Relaxed structures from a DFT study of interstitial H near the interface of pseudomorphic Al0.25Ga0.75N on GaN(0001)

They can include metastable forms and reference structures, such as a clean host or a free molecule. Learned potentials proposed many of the starting structures, and made any amorphous part.

A periodic cell (Al20Ga140HN160, charge +1), relaxed in HSE06:
321
Lattice="12.7344 0 0 0 11.0283 0 0 0 25.7721" pbc="T T T"
N 0.001 1.832 0.706
N 3.187 1.828 0.659
N 6.37 1.838 0.709
N 9.553 1.836 0.666
N 1.595 4.59 0.716
N 4.788 4.595 0.703
N 7.962 4.592 0.709
N 11.145 4.592 0.709
N 0.001 7.351 0.664
N 3.191 7.355 0.705
N 6.373 7.35 0.664
N 9.556 7.351 0.711
N 1.596 10.104 0.709
N 4.778 10.105 0.708
N 7.964 10.106 0.71
N 11.143 10.104 0.71
Ga 1.598 0.916 1.321
Ga 4.777 0.916 1.323
Ga 7.966 0.918 1.327
Ga 11.137 0.917 1.326
Ga 3.203 3.659 1.293
Ga 6.375 3.673 1.336
Ga 9.552 3.667 1.326
Ga 12.728 3.666 1.321
Ga 1.592 6.444 1.307
Ga 4.787 6.436 1.321
Ga 7.959 6.434 1.327
Ga 11.15 6.433 1.328
Ga 0.001 9.184 1.325
Ga 3.188 9.19 1.337
Ga 6.372 9.182 1.326
Ga 9.552 9.187 1.341
N 1.594 0.916 3.288
N 4.777 0.916 3.287
N 7.962 0.918 3.289
N 11.141 0.916 3.29
N 0.006 3.667 3.289
N 3.217 3.655 3.267
N 6.374 3.675 3.296
N 9.556 3.67 3.291
N 1.601 6.433 3.28
N 4.782 6.435 3.287
N 7.963 6.432 3.289
N 11.153 6.428 3.296
N 0.004 9.184 3.29
N 3.187 9.189 3.296
N 6.37 9.186 3.289
N 9.553 9.185 3.298
Ga 1.634 4.571 3.766
Ga -0.001 1.826 3.917
Ga 3.188 1.822 3.912
Ga 6.371 1.835 3.92
Ga 9.55 1.833 3.927
Ga 4.791 4.6 3.908
Ga 7.965 4.596 3.92
Ga 11.141 4.587 3.917
Ga 9.555 7.348 3.924
Ga 0.006 7.354 3.92
Ga 3.194 7.354 3.916
Ga 6.375 7.353 3.924
Ga 1.594 10.105 3.921
Ga 4.782 10.107 3.919
Ga 7.961 10.107 3.923
Ga 11.142 10.104 3.92
H 0.625 5.151 5.509
N 1.47 4.664 5.836
N 6.359 1.846 5.88
N 9.546 1.837 5.885
N 12.722 1.804 5.882
N 3.159 1.855 5.876
N 4.749 4.608 5.873
N 7.95 4.599 5.88
N 11.153 4.585 5.89
N 0.016 7.341 5.891
N 9.557 7.344 5.885
N 3.208 7.374 5.881
N 6.372 7.356 5.883
N 1.592 10.105 5.883
N 4.778 10.124 5.879
N 7.958 10.11 5.882
N 11.137 10.096 5.88
Ga 1.583 0.904 6.529
Ga 4.777 0.925 6.52
Ga 7.951 0.919 6.521
Ga 11.119 0.893 6.525
Ga 3.235 3.647 6.536
Ga 6.365 3.679 6.519
Ga 9.533 3.674 6.522
Ga 4.789 6.448 6.528
Ga 7.961 6.436 6.523
Ga 11.139 6.432 6.537
Ga 3.197 9.216 6.526
Ga 6.369 9.197 6.522
Ga 9.544 9.184 6.523
Ga 12.727 9.196 6.523
Ga 12.642 3.566 6.601
Ga 1.643 6.562 6.6
N 1.583 0.919 8.478
N 4.764 0.929 8.471
N 7.95 0.922 8.474
N 11.135 0.917 8.478
N 3.158 3.69 8.455
N 6.353 3.682 8.473
N 9.543 3.678 8.475
N 12.722 3.665 8.51
N 1.596 6.446 8.508
N 4.772 6.439 8.477
N 7.955 6.435 8.476
N 11.141 6.432 8.485
N 3.182 9.195 8.48
N 6.361 9.196 8.475
N 9.545 9.19 8.479
N 12.73 9.191 8.476
Ga 3.172 1.837 9.118
Ga 6.361 1.841 9.117
Ga 9.541 1.838 9.118
Ga 12.724 1.816 9.145
Ga 1.578 4.603 9.132
Ga 4.769 4.606 9.12
Ga 7.95 4.599 9.119
Ga 11.121 4.6 9.137
Ga 3.198 7.366 9.144
Ga 6.368 7.359 9.118
Ga 9.544 7.353 9.123
Ga 12.72 7.362 9.135
Ga 1.587 10.108 9.124
Ga 4.775 10.118 9.121
Ga 7.953 10.113 9.119
Ga 11.135 10.107 9.123
N 3.177 1.845 11.063
N 6.361 1.839 11.069
N 9.546 1.84 11.067
N 12.728 1.833 11.085
N 1.587 4.599 11.074
N 4.763 4.598 11.067
N 7.954 4.598 11.07
N 11.133 4.598 11.081
N 3.183 7.354 11.085
N 6.363 7.354 11.067
N 9.547 7.35 11.074
N 12.729 7.355 11.076
N 1.586 10.112 11.075
N 4.773 10.116 11.072
N 7.952 10.113 11.071
N 11.141 10.111 11.074
Ga 1.591 0.92 11.723
Ga 4.769 0.925 11.716
Ga 7.955 0.922 11.715
Ga 11.131 0.918 11.723
Ga 3.178 3.677 11.721
Ga 6.361 3.678 11.703
Ga 9.541 3.674 11.72
Ga 12.727 3.676 11.711
Ga 1.586 6.438 11.723
Ga 4.777 6.436 11.721
Ga 7.952 6.436 11.717
Ga 11.137 6.437 11.724
Ga 3.181 9.197 11.711
Ga 6.363 9.191 11.716
Ga 9.545 9.191 11.706
Ga 12.729 9.192 11.723
N 6.362 3.678 13.646
N 9.547 9.191 13.649
N 1.619 0.938 13.675
N 4.741 0.939 13.671
N 7.984 0.938 13.671
N 11.108 0.937 13.676
N 3.179 3.643 13.673
N 9.546 3.642 13.674
N 12.73 3.677 13.652
N 1.559 6.451 13.676
N 4.803 6.451 13.674
N 7.925 6.451 13.672
N 11.169 6.452 13.677
N 3.18 9.193 13.652
N 6.363 9.157 13.672
N 12.731 9.157 13.676
Al 3.181 1.839 14.282
Ga 6.363 1.841 14.293
Al 9.546 1.839 14.281
Ga 12.73 1.84 14.296
Ga 1.586 4.595 14.297
Ga 4.774 4.595 14.296
Ga 7.952 4.595 14.294
Ga 11.139 4.595 14.296
Ga 3.181 7.356 14.295
Al 6.365 7.354 14.28
Ga 9.546 7.355 14.295
Al 12.731 7.354 14.282
Ga 1.59 10.11 14.297
Ga 4.771 10.111 14.294
Ga 7.957 10.11 14.293
Ga 11.136 10.108 14.296
N 3.182 1.839 16.173
N 9.548 1.838 16.172
N 6.365 1.874 16.245
N 12.732 1.873 16.248
N 1.559 4.578 16.249
N 4.803 4.578 16.247
N 7.926 4.578 16.246
N 11.17 4.578 16.248
N 3.182 7.388 16.248
N 6.365 7.353 16.172
N 9.548 7.387 16.247
N 12.733 7.352 16.174
N 1.62 10.092 16.249
N 4.743 10.093 16.247
N 7.987 10.092 16.246
N 11.11 10.092 16.248
Al 6.365 3.676 16.848
Al 12.732 3.676 16.849
Al 3.182 9.191 16.848
Al 9.548 9.191 16.848
Ga 1.597 0.924 16.853
Ga 4.766 0.924 16.852
Ga 7.964 0.923 16.851
Ga 11.133 0.923 16.852
Ga 3.182 3.668 16.853
Ga 9.548 3.668 16.852
Ga 1.583 6.438 16.853
Ga 4.781 6.438 16.852
Ga 7.949 6.438 16.852
Ga 11.148 6.438 16.853
Ga 6.365 9.182 16.851
Ga 12.732 9.182 16.853
N -0.001 3.676 18.74
N 6.366 3.676 18.739
N 3.183 9.19 18.739
N 9.55 9.19 18.739
N 1.623 0.938 18.808
N 4.742 0.937 18.808
N 7.99 0.937 18.807
N 11.109 0.937 18.808
N 3.183 3.638 18.809
N 9.55 3.638 18.808
N 1.559 6.451 18.809
N 4.807 6.452 18.808
N 7.926 6.451 18.807
N 11.174 6.451 18.808
N -0.001 9.152 18.808
N 6.367 9.152 18.807
Ga -0.001 1.845 19.411
Al 3.183 1.838 19.41
Ga 6.367 1.845 19.41
Al 9.55 1.837 19.409
Ga 1.584 4.591 19.411
Ga 4.782 4.591 19.41
Ga 7.952 4.591 19.41
Ga 11.148 4.591 19.411
Al -0.001 7.352 19.41
Ga 3.183 7.36 19.41
Al 6.367 7.352 19.409
Ga 9.55 7.36 19.41
Ga 1.598 10.105 19.41
Ga 4.768 10.105 19.41
Ga 7.965 10.105 19.41
Ga 11.135 10.105 19.41
N 3.185 1.837 21.3
N 9.551 1.837 21.299
N 0.001 7.351 21.301
N 6.369 7.351 21.299
N 0 1.874 21.37
N 6.369 1.874 21.368
N 1.56 4.575 21.371
N 4.809 4.575 21.37
N 7.928 4.575 21.368
N 11.176 4.575 21.37
N 3.184 7.388 21.369
N 9.552 7.388 21.369
N 1.625 10.089 21.368
N 4.744 10.089 21.368
N 7.992 10.089 21.369
N 11.111 10.089 21.369
Ga 1.6 0.921 21.966
Ga 4.77 0.921 21.966
Ga 7.967 0.922 21.968
Ga 11.135 0.921 21.967
Al 0 3.675 21.97
Ga 3.185 3.666 21.968
Al 6.369 3.674 21.968
Ga 9.551 3.666 21.967
Ga 1.585 6.436 21.968
Ga 4.785 6.437 21.966
Ga 7.953 6.436 21.968
Ga 11.15 6.436 21.968
Ga 0 9.181 21.967
Al 3.185 9.19 21.968
Ga 6.369 9.181 21.968
Al 9.551 9.189 21.97
N 1.627 0.935 23.926
N 4.745 0.936 23.926
N 7.995 0.937 23.928
N 11.109 0.936 23.927
N 3.187 3.634 23.93
N 9.553 3.634 23.928
N 0.002 3.674 23.868
N 6.371 3.674 23.864
N 1.56 6.451 23.93
N 4.813 6.452 23.926
N 7.928 6.451 23.928
N 11.178 6.451 23.928
N 0.001 9.149 23.928
N 6.37 9.149 23.927
N 3.186 9.189 23.864
N 9.552 9.188 23.866
Ga 0.001 1.837 24.519
Al 3.187 1.832 24.527
Ga 6.37 1.841 24.522
Al 9.552 1.836 24.534
Ga 1.59 4.59 24.521
Ga 4.786 4.593 24.516
Ga 7.958 4.591 24.523
Ga 11.146 4.592 24.521
Al 0 7.351 24.531
Ga 3.189 7.357 24.519
Al 6.371 7.351 24.533
Ga 9.553 7.355 24.524
Ga 1.598 10.104 24.522
Ga 4.775 10.104 24.522
Ga 7.965 10.105 24.524
Ga 11.139 10.104 24.524

A periodic cell (Al20Ga140HN160, net moment 1 μB), relaxed in HSE06:
321
Lattice="12.7344 0 0 0 11.0283 0 0 0 25.7721" pbc="T T T"
N 0 1.84 0.705
N 3.184 1.838 0.661
N 6.367 1.841 0.707
N 9.55 1.838 0.661
N 1.591 4.595 0.705
N 4.778 4.595 0.705
N 7.956 4.595 0.705
N 11.144 4.595 0.705
N 0 7.354 0.66
N 3.185 7.356 0.705
N 6.367 7.353 0.663
N 9.55 7.356 0.705
N 1.595 10.11 0.705
N 4.774 10.109 0.707
N 7.961 10.109 0.707
N 11.14 10.11 0.705
Ga 1.597 0.923 1.33
Ga 4.771 0.922 1.33
Ga 7.963 0.922 1.33
Ga 11.137 0.923 1.33
Ga 0 3.676 1.339
Ga 3.185 3.67 1.326
Ga 6.367 3.677 1.343
Ga 9.549 3.67 1.326
Ga 1.588 6.437 1.326
Ga 4.78 6.437 1.33
Ga 7.954 6.437 1.33
Ga 11.147 6.437 1.326
Ga 0 9.188 1.326
Ga 3.184 9.191 1.343
Ga 6.367 9.185 1.331
Ga 9.551 9.191 1.343
N 1.594 0.922 3.287
N 4.774 0.92 3.288
N 7.96 0.92 3.288
N 11.14 0.922 3.287
N 0 3.677 3.29
N 3.188 3.672 3.281
N 6.367 3.676 3.295
N 9.546 3.672 3.281
N 1.59 6.436 3.283
N 4.777 6.435 3.288
N 7.957 6.435 3.288
N 11.144 6.436 3.283
N 0 9.195 3.282
N 3.183 9.191 3.296
N 6.367 9.188 3.288
N 9.551 9.191 3.296
Ga 0 1.84 3.925
Ga 3.185 1.839 3.927
Ga 6.367 1.837 3.925
Ga 9.55 1.839 3.927
Ga 1.597 4.594 3.912
Ga 4.775 4.596 3.924
Ga 7.959 4.596 3.924
Ga 11.138 4.595 3.912
Ga 0 7.358 3.916
Ga 3.182 7.351 3.925
Ga 6.367 7.352 3.929
Ga 9.552 7.351 3.925
Ga 1.591 10.112 3.924
Ga 4.776 10.11 3.925
Ga 7.958 10.11 3.925
Ga 11.143 10.112 3.924
N 0 1.842 5.883
N 3.187 1.836 5.883
N 6.367 1.838 5.882
N 9.548 1.836 5.883
N 1.611 4.586 5.862
N 4.778 4.596 5.881
N 7.956 4.596 5.881
N 11.123 4.586 5.862
N 0 7.375 5.864
N 3.182 7.352 5.883
N 6.367 7.352 5.884
N 9.553 7.352 5.883
N 1.593 10.115 5.882
N 4.776 10.108 5.883
N 7.958 10.108 5.883
N 11.141 10.115 5.882
Ga 1.592 0.923 6.519
Ga 4.777 0.917 6.518
Ga 7.957 0.917 6.518
Ga 11.142 0.923 6.519
Ga 0 3.686 6.512
Ga 3.19 3.674 6.516
Ga 6.367 3.676 6.518
Ga 9.544 3.674 6.516
Ga 1.585 6.43 6.513
Ga 4.774 6.433 6.518
Ga 7.96 6.433 6.518
Ga 11.148 6.43 6.512
Ga 0 9.2 6.516
Ga 3.183 9.191 6.518
Ga 6.367 9.19 6.519
Ga 9.551 9.191 6.518
H 0 5.513 7.424
N 1.594 0.916 8.476
N 4.776 0.921 8.475
N 7.958 0.921 8.475
N 11.14 0.916 8.476
N 0 3.658 8.495
N 3.185 3.677 8.474
N 6.367 3.678 8.477
N 9.55 3.677 8.474
N 1.609 6.443 8.493
N 4.778 6.434 8.475
N 7.956 6.434 8.475
N 11.126 6.443 8.492
N 0 9.192 8.474
N 3.187 9.194 8.478
N 6.367 9.192 8.476
N 9.547 9.194 8.478
Ga 0 1.82 9.121
Ga 3.184 1.838 9.11
Ga 6.367 1.839 9.112
Ga 9.55 1.838 9.11
Ga 1.598 4.594 9.12
Ga 4.775 4.597 9.113
Ga 7.96 4.597 9.113
Ga 11.136 4.594 9.12
Ga 0 7.359 9.118
Ga 3.198 7.36 9.12
Ga 6.367 7.354 9.111
Ga 9.536 7.36 9.12
Ga 1.593 10.108 9.113
Ga 4.778 10.114 9.113
Ga 7.956 10.114 9.113
Ga 11.142 10.108 9.113
N 0 1.832 11.076
N 3.184 1.839 11.065
N 6.367 1.837 11.07
N 9.551 1.839 11.065
N 1.595 4.597 11.075
N 4.773 4.598 11.07
N 7.961 4.598 11.07
N 11.139 4.597 11.075
N 0 7.354 11.069
N 3.187 7.352 11.076
N 6.367 7.354 11.065
N 9.547 7.352 11.076
N 1.59 10.111 11.071
N 4.778 10.113 11.07
N 7.956 10.113 11.07
N 11.144 10.11 11.071
Ga 1.596 0.919 11.711
Ga 4.774 0.922 11.708
Ga 7.96 0.922 11.708
Ga 11.139 0.919 11.711
Ga 0 3.675 11.698
Ga 3.185 3.674 11.71
Ga 6.367 3.677 11.697
Ga 9.549 3.674 11.71
Ga 1.591 6.436 11.709
Ga 4.779 6.435 11.711
Ga 7.955 6.435 11.711
Ga 11.143 6.436 11.709
Ga 0 9.19 11.711
Ga 3.185 9.193 11.7
Ga 6.367 9.189 11.709
Ga 9.549 9.193 11.7
N 0 3.677 13.646
N 6.367 3.677 13.645
N 3.184 9.192 13.647
N 9.55 9.192 13.647
N 1.623 0.937 13.671
N 4.745 0.937 13.669
N 7.989 0.938 13.669
N 11.112 0.937 13.671
N 3.184 3.642 13.67
N 9.55 3.642 13.67
N 1.562 6.452 13.67
N 4.806 6.451 13.671
N 7.928 6.451 13.671
N 11.172 6.452 13.67
N 0 9.157 13.671
N 6.367 9.156 13.669
Ga 0 1.84 14.286
Al 3.184 1.839 14.273
Ga 6.367 1.841 14.286
Al 9.55 1.839 14.273
Ga 1.59 4.595 14.286
Ga 4.777 4.595 14.287
Ga 7.957 4.595 14.287
Ga 11.144 4.595 14.286
Al 0 7.353 14.272
Ga 3.184 7.355 14.286
Al 6.367 7.353 14.273
Ga 9.551 7.355 14.286
Ga 1.593 10.109 14.287
Ga 4.774 10.11 14.286
Ga 7.96 10.11 14.286
Ga 11.141 10.109 14.287
N 3.184 1.839 16.167
N 9.551 1.839 16.167
N 0 1.874 16.242
N 6.367 1.874 16.242
N 1.562 4.578 16.242
N 4.806 4.579 16.242
N 7.929 4.578 16.242
N 11.173 4.579 16.242
N 0 7.353 16.167
N 3.184 7.388 16.242
N 6.367 7.353 16.168
N 9.551 7.388 16.242
N 1.622 10.093 16.243
N 4.745 10.093 16.242
N 7.989 10.093 16.242
N 11.112 10.092 16.243
Ga 1.599 0.924 16.845
Ga 4.768 0.924 16.846
Ga 7.966 0.924 16.846
Ga 11.135 0.924 16.845
Al 0 3.677 16.841
Ga 3.184 3.669 16.845
Al 6.367 3.677 16.842
Ga 9.551 3.669 16.845
Ga 1.585 6.438 16.845
Ga 4.783 6.438 16.845
Ga 7.952 6.438 16.845
Ga 11.15 6.438 16.845
Ga 0 9.183 16.846
Al 3.184 9.191 16.841
Ga 6.367 9.183 16.846
Al 9.55 9.191 16.841
N 0 3.677 18.733
N 6.367 3.677 18.733
N 3.184 9.191 18.733
N 9.55 9.191 18.733
N 1.624 0.939 18.802
N 4.743 0.938 18.802
N 7.991 0.939 18.802
N 11.11 0.939 18.802
N 3.184 3.639 18.802
N 9.551 3.639 18.802
N 1.559 6.453 18.802
N 4.808 6.453 18.802
N 7.926 6.453 18.802
N 11.175 6.453 18.802
N 0 9.154 18.802
N 6.367 9.154 18.802
Ga 0 1.847 19.406
Al 3.184 1.839 19.405
Ga 6.367 1.847 19.406
Al 9.551 1.839 19.405
Ga 1.585 4.592 19.406
Ga 4.782 4.592 19.406
Ga 7.952 4.592 19.406
Ga 11.149 4.592 19.406
Al 0 7.353 19.405
Ga 3.184 7.361 19.406
Al 6.367 7.353 19.405
Ga 9.551 7.361 19.406
Ga 1.599 10.106 19.406
Ga 4.769 10.106 19.406
Ga 7.966 10.106 19.406
Ga 11.136 10.106 19.406
N 3.184 1.839 21.294
N 9.551 1.839 21.294
N 0 7.353 21.294
N 6.367 7.353 21.294
N 0 1.876 21.363
N 6.367 1.876 21.364
N 1.56 4.577 21.363
N 4.808 4.577 21.363
N 7.927 4.577 21.363
N 11.175 4.577 21.363
N 3.184 7.39 21.363
N 9.551 7.39 21.363
N 1.624 10.091 21.363
N 4.743 10.091 21.364
N 7.991 10.091 21.364
N 11.11 10.091 21.363
Ga 1.599 0.924 21.966
Ga 4.768 0.924 21.967
Ga 7.966 0.924 21.967
Ga 11.135 0.924 21.966
Al 0 3.677 21.967
Ga 3.184 3.668 21.966
Al 6.367 3.677 21.968
Ga 9.55 3.668 21.966
Ga 1.584 6.438 21.966
Ga 4.783 6.439 21.967
Ga 7.951 6.438 21.966
Ga 11.15 6.438 21.966
Ga 0 9.183 21.966
Al 3.184 9.191 21.968
Ga 6.367 9.182 21.967
Al 9.55 9.191 21.968
N 1.626 0.94 23.922
N 4.741 0.939 23.923
N 7.993 0.939 23.923
N 11.108 0.94 23.922
N 3.184 3.637 23.923
N 9.55 3.637 23.923
N 0 3.677 23.86
N 6.367 3.676 23.861
N 1.558 6.454 23.923
N 4.81 6.454 23.923
N 7.924 6.454 23.923
N 11.177 6.454 23.923
N 0 9.152 23.923
N 3.184 9.191 23.861
N 6.367 9.151 23.924
N 9.55 9.191 23.861
Ga 0 1.843 24.524
Al 3.184 1.838 24.534
Ga 6.367 1.844 24.526
Al 9.551 1.838 24.534
Ga 1.588 4.593 24.524
Ga 4.78 4.594 24.524
Ga 7.954 4.594 24.524
Ga 11.147 4.593 24.524
Al 0 7.353 24.533
Ga 3.184 7.358 24.525
Al 6.367 7.353 24.535
Ga 9.55 7.358 24.525
Ga 1.597 10.108 24.524
Ga 4.771 10.107 24.526
Ga 7.963 10.107 24.526
Ga 11.138 10.108 24.524

A periodic cell (Al20Ga140HN160, charge -1), relaxed in HSE06:
321
Lattice="12.7344 0 0 0 11.0283 0 0 0 25.7721" pbc="T T T"
N 0 1.839 0.698
N 3.185 1.834 0.656
N 6.367 1.839 0.707
N 9.55 1.834 0.656
N 1.592 4.594 0.696
N 4.781 4.598 0.701
N 7.953 4.598 0.701
N 11.142 4.594 0.696
N 0 7.357 0.653
N 3.186 7.357 0.701
N 6.367 7.351 0.665
N 9.549 7.357 0.701
N 1.598 10.113 0.702
N 4.774 10.106 0.709
N 7.961 10.106 0.709
N 11.136 10.113 0.702
Ga 1.595 0.926 1.339
Ga 4.77 0.92 1.338
Ga 7.964 0.92 1.338
Ga 11.139 0.926 1.339
Ga 0 3.676 1.338
Ga 3.189 3.668 1.323
Ga 6.367 3.677 1.349
Ga 9.545 3.668 1.323
Ga 1.587 6.438 1.327
Ga 4.778 6.438 1.342
Ga 7.957 6.438 1.342
Ga 11.147 6.438 1.327
Ga 0 9.194 1.325
Ga 6.367 9.183 1.341
Ga 3.181 9.189 1.355
Ga 9.553 9.189 1.355
N 1.591 0.931 3.291
N 4.775 0.913 3.29
N 7.959 0.913 3.29
N 11.143 0.931 3.291
N 0 3.68 3.275
N 3.2 3.666 3.264
N 6.367 3.673 3.296
N 9.534 3.666 3.264
N 1.589 6.436 3.269
N 4.772 6.436 3.295
N 7.962 6.436 3.295
N 11.145 6.436 3.269
N 0 9.211 3.266
N 3.179 9.187 3.303
N 6.367 9.184 3.293
N 9.555 9.187 3.303
Ga 3.185 1.84 3.933
Ga 6.367 1.833 3.932
Ga 9.549 1.84 3.933
Ga 1.605 4.59 3.902
Ga 4.774 4.594 3.93
Ga 7.96 4.594 3.93
Ga 11.129 4.59 3.902
Ga 6.367 7.347 3.942
Ga 0 7.371 3.907
Ga 1.588 10.119 3.934
Ga 4.773 10.103 3.936
Ga 7.961 10.103 3.936
Ga 11.146 10.119 3.934
Ga 0 1.859 3.954
Ga 3.167 7.344 3.955
Ga 9.567 7.344 3.955
N 1.664 4.557 5.816
N 11.07 4.557 5.816
N 0 7.44 5.82
N 3.198 1.828 5.886
N 6.367 1.83 5.888
N 9.537 1.828 5.886
N 0 1.885 5.904
N 4.789 4.594 5.884
N 7.945 4.594 5.884
N 3.15 7.334 5.905
N 6.367 7.344 5.894
N 9.584 7.335 5.905
N 1.598 10.137 5.887
N 4.774 10.096 5.891
N 7.96 10.096 5.891
N 11.137 10.137 5.887
Ga 1.582 0.947 6.523
Ga 4.776 0.906 6.523
Ga 7.959 0.907 6.523
Ga 11.152 0.947 6.523
Ga 3.2 3.669 6.508
Ga 6.367 3.675 6.523
Ga 9.534 3.669 6.508
Ga 4.755 6.434 6.522
Ga 7.979 6.434 6.522
Ga 0 9.219 6.508
Ga 3.168 9.174 6.522
Ga 6.367 9.18 6.525
Ga 9.566 9.174 6.522
Ga 0 3.804 6.556
Ga 1.486 6.375 6.556
Ga 11.248 6.375 6.555
H 0 5.515 7.205
N 1.595 0.911 8.485
N 4.777 0.923 8.482
N 7.957 0.923 8.482
N 11.139 0.911 8.485
N 0 3.628 8.541
N 3.181 3.678 8.475
N 6.367 3.678 8.485
N 9.553 3.678 8.475
N 4.782 6.434 8.484
N 7.952 6.434 8.484
N 1.634 6.458 8.538
N 11.1 6.458 8.537
N 0 9.188 8.476
N 3.191 9.197 8.486
N 6.367 9.192 8.485
N 9.543 9.196 8.486
Ga 0 1.813 9.131
Ga 3.179 1.842 9.108
Ga 6.367 1.841 9.112
Ga 9.555 1.842 9.108
Ga 1.582 4.603 9.114
Ga 4.77 4.598 9.111
Ga 7.965 4.598 9.111
Ga 11.153 4.603 9.114
Ga 0 7.341 9.111
Ga 3.203 7.362 9.131
Ga 6.367 7.351 9.111
Ga 9.531 7.362 9.13
Ga 1.592 10.103 9.11
Ga 4.777 10.115 9.114
Ga 7.957 10.115 9.114
Ga 11.143 10.103 9.11
N 0 1.822 11.096
N 3.184 1.839 11.071
N 6.367 1.838 11.075
N 9.551 1.839 11.071
N 1.596 4.596 11.085
N 4.773 4.598 11.076
N 7.962 4.598 11.076
N 11.138 4.596 11.084
N 0 7.355 11.079
N 3.195 7.356 11.096
N 6.367 7.354 11.073
N 9.539 7.356 11.095
N 1.591 10.108 11.077
N 4.779 10.114 11.077
N 7.955 10.114 11.077
N 11.143 10.108 11.077
Ga 1.596 0.916 11.712
Ga 4.774 0.923 11.707
Ga 7.961 0.923 11.707
Ga 11.138 0.916 11.712
Ga 0 3.672 11.692
Ga 3.183 3.675 11.708
Ga 6.367 3.679 11.695
Ga 9.552 3.675 11.708
Ga 1.593 6.437 11.704
Ga 4.781 6.435 11.714
Ga 7.954 6.435 11.714
Ga 11.142 6.437 11.704
Ga 0 9.187 11.708
Ga 3.186 9.194 11.703
Ga 6.367 9.189 11.708
Ga 9.548 9.194 11.703
N 0 3.676 13.65
N 6.367 3.677 13.649
N 1.625 0.936 13.678
N 4.746 0.938 13.674
N 7.988 0.938 13.674
N 11.11 0.936 13.678
N 3.185 3.641 13.675
N 9.549 3.641 13.675
N 7.927 6.45 13.679
N 1.563 6.452 13.674
N 4.808 6.45 13.679
N 11.172 6.452 13.674
N 0 9.158 13.676
N 3.184 9.193 13.655
N 6.367 9.156 13.675
N 9.55 9.193 13.655
Ga 0 1.84 14.282
Al 3.185 1.839 14.273
Ga 6.367 1.841 14.284
Al 9.55 1.839 14.273
Ga 1.59 4.595 14.281
Ga 4.777 4.594 14.286
Ga 7.957 4.594 14.286
Ga 11.145 4.595 14.281
Al 0 7.353 14.269
Ga 3.184 7.354 14.284
Al 6.367 7.353 14.275
Ga 9.551 7.354 14.284
Ga 1.593 10.109 14.287
Ga 4.775 10.11 14.286
Ga 7.96 10.111 14.286
Ga 11.141 10.109 14.287
N 3.184 1.839 16.17
N 9.55 1.839 16.17
N 0 1.873 16.244
N 6.367 1.874 16.244
N 1.562 4.578 16.243
N 4.806 4.578 16.246
N 7.928 4.578 16.246
N 11.173 4.579 16.243
N 0 7.353 16.168
N 3.184 7.388 16.245
N 6.367 7.354 16.172
N 9.55 7.388 16.245
N 1.622 10.092 16.247
N 4.746 10.093 16.246
N 7.989 10.094 16.246
N 11.112 10.092 16.247
Ga 1.599 0.924 16.844
Ga 4.769 0.924 16.845
Ga 7.966 0.924 16.845
Ga 11.136 0.924 16.843
Al 0 3.677 16.838
Ga 3.183 3.669 16.843
Al 6.367 3.677 16.841
Ga 9.551 3.669 16.843
Ga 1.585 6.438 16.842
Ga 4.782 6.438 16.844
Ga 7.952 6.438 16.844
Ga 11.15 6.438 16.842
Ga 0 9.182 16.844
Al 3.184 9.191 16.84
Ga 6.367 9.184 16.846
Al 9.55 9.191 16.84
N 0 3.677 18.732
N 6.367 3.677 18.734
N 3.184 9.191 18.733
N 9.55 9.191 18.733
N 1.625 0.939 18.802
N 4.743 0.939 18.803
N 7.991 0.939 18.803
N 11.11 0.939 18.802
N 3.184 3.639 18.802
N 9.55 3.639 18.802
N 1.559 6.453 18.801
N 4.808 6.453 18.802
N 7.926 6.453 18.802
N 11.175 6.453 18.801
N 0 9.153 18.802
N 6.367 9.154 18.803
Ga 0 1.847 19.404
Al 3.184 1.839 19.404
Ga 6.367 1.847 19.406
Al 9.551 1.839 19.404
Ga 1.585 4.592 19.404
Ga 4.782 4.592 19.405
Ga 7.952 4.592 19.405
Ga 11.149 4.592 19.404
Al 0 7.353 19.403
Ga 3.184 7.361 19.404
Al 6.367 7.353 19.404
Ga 9.551 7.361 19.405
Ga 1.599 10.106 19.404
Ga 4.769 10.106 19.406
Ga 7.966 10.106 19.406
Ga 11.136 10.106 19.404
N 3.185 1.839 21.292
N 9.55 1.839 21.292
N 0 7.354 21.291
N 6.367 7.354 21.293
N 0 1.876 21.36
N 6.367 1.876 21.362
N 1.56 4.577 21.36
N 4.808 4.578 21.362
N 7.926 4.577 21.362
N 11.175 4.577 21.36
N 3.184 7.391 21.361
N 9.55 7.391 21.361
N 1.625 10.091 21.361
N 4.744 10.091 21.363
N 7.991 10.091 21.363
N 11.11 10.091 21.361
Ga 1.599 0.924 21.965
Ga 4.768 0.923 21.968
Ga 7.966 0.924 21.968
Ga 11.135 0.924 21.965
Al 0 3.677 21.966
Ga 3.184 3.668 21.966
Al 6.367 3.676 21.968
Ga 9.55 3.668 21.967
Ga 1.585 6.439 21.966
Ga 4.784 6.439 21.967
Ga 7.951 6.439 21.967
Ga 11.15 6.439 21.966
Ga 0 9.183 21.967
Al 3.184 9.191 21.968
Ga 6.367 9.182 21.97
Al 9.55 9.191 21.968
N 1.627 0.94 23.917
N 4.742 0.938 23.922
N 7.992 0.938 23.922
N 11.108 0.94 23.917
N 3.185 3.636 23.919
N 9.549 3.636 23.919
N 0 3.676 23.855
N 6.367 3.676 23.858
N 1.558 6.455 23.918
N 4.811 6.455 23.92
N 7.924 6.455 23.92
N 11.176 6.455 23.918
N 0 9.154 23.92
N 3.184 9.192 23.858
N 6.367 9.151 23.924
N 9.55 9.192 23.858
Ga 0 1.843 24.525
Al 3.184 1.837 24.535
Ga 6.367 1.843 24.53
Al 9.551 1.837 24.535
Ga 1.588 4.593 24.523
Ga 4.781 4.595 24.526
Ga 7.953 4.595 24.527
Ga 11.147 4.593 24.523
Al 0 7.355 24.533
Ga 3.185 7.359 24.527
Al 6.367 7.352 24.541
Ga 9.55 7.359 24.527
Ga 1.598 10.109 24.528
Ga 4.771 10.106 24.532
Ga 7.964 10.106 24.532
Ga 11.136 10.109 24.528
